Relaxed structures from a DFT study of the gas-phase reaction MoH2Cp2 + Si(OH)2(OSiH3)2 → MoH(OSi(OH)(OSiH3)2)Cp2 + H2; second reactant: a molecular model of a geminal silanol, surface modeled: silica

They can include metastable forms and fragments. Learned potentials proposed many of the starting structures.

A free molecule (10 C, 18 H, 1 Mo, 4 O and 3 Si atoms, singlet), relaxed in ωB97X-D3(BJ):
36
pbc="F F F"
Mo 0.911 0.3 0.57
C 0.862 0.78 2.746
H 0.84 1.797 3.134
C 2.021 -0.013 2.473
H 3.052 0.296 2.626
C 1.598 -1.326 2.057
H 2.237 -2.164 1.789
C 0.188 -1.336 2.114
H -0.457 -2.146 1.781
C -0.278 -0.057 2.506
H -1.324 0.222 2.613
C 1.838 2.259 0.026
H 1.758 3.152 0.641
C 0.986 1.914 -1.075
H 0.107 2.465 -1.401
C 1.494 0.738 -1.676
H 1.005 0.186 -2.476
C 2.632 0.299 -0.965
H 3.238 -0.574 -1.198
C 2.861 1.26 0.084
H 3.714 1.263 0.757
H -0.504 1.159 0.55
O -0.229 -1.011 -0.561
Si -1.796 -0.974 -0.79
O -2.591 -1.423 0.59
H -3.512 -1.674 0.48
O -2.401 0.472 -1.276
Si -2.975 1.821 -0.562
H -2.09 2.98 -0.857
H -4.322 2.122 -1.114
H -3.092 1.669 0.911
O -2.18 -2.033 -1.985
Si -1.131 -2.898 -2.901
H -0.159 -2.01 -3.596
H -1.924 -3.623 -3.928
H -0.379 -3.889 -2.089

The reactants' complex (10 C, 20 H, 1 Mo, 4 O and 3 Si atoms, singlet), relaxed in ωB97X-D3(BJ):
38
pbc="F F F"
Mo -0.459 0.233 -1.519
C -0.494 -1.819 -0.464
H -0.597 -1.93 0.614
C 0.737 -1.656 -1.167
H 1.733 -1.692 -0.729
C 0.408 -1.537 -2.558
H 1.124 -1.44 -3.372
C -1.017 -1.618 -2.703
H -1.58 -1.591 -3.634
C -1.561 -1.802 -1.402
H -2.617 -1.902 -1.16
C 0.686 1.469 -2.977
H 1.311 1.027 -3.75
C 1.126 1.851 -1.667
H 2.137 1.779 -1.269
C 0.007 2.441 -1.01
H 0.002 2.828 0.008
C -1.104 2.422 -1.894
H -2.098 2.802 -1.669
C -0.699 1.815 -3.118
H -1.317 1.687 -4.004
H -2.067 0.45 -1.135
H -0.549 0.451 0.132
O 2.205 0.497 3.796
H 2.888 1.156 3.647
Si 1.138 0.247 2.585
O 1.94 0.421 1.179
H 1.356 0.397 0.394
O 0.55 -1.26 2.789
Si 1.218 -2.688 3.251
H 2.621 -2.789 2.772
H 1.186 -2.823 4.728
H 0.412 -3.775 2.639
O -0.118 1.271 2.674
Si -1.752 1.258 2.52
H -2.156 2.264 1.506
H -2.345 1.643 3.827
H -2.255 -0.083 2.138
